Relaxed crystal structures

Sb8Te3 (R-3m), relaxed in r2SCAN+D4:
{"group": "R-3m", "cell": {"a": 4.312, "c": 65.147}, "sites": [["Sb", "6c", 0, 0, 0.0959], ["Sb", "6c", 0, 0, 0.1783], ["Sb", "6c", 0, 0, 0.3634], ["Sb", "6c", 0, 0, 0.4526], ["Te", "3a", 0, 0, 0], ["Te", "6c", 0, 0, 0.2773]]}

ZrTe5 (Cmcm), relaxed in rev-vdW-DF2:
{"group": "Cmcm", "cell": {"a": 4.012, "b": 14.636, "c": 13.695}, "sites": [["Zr", "4c", 0, 0.184, 0.25], ["Te", "4c", 0, 0.8369, 0.25], ["Te", "8f", 0, 0.2916, 0.0657], ["Te", "8f", 0, 0.4303, 0.6478]]}
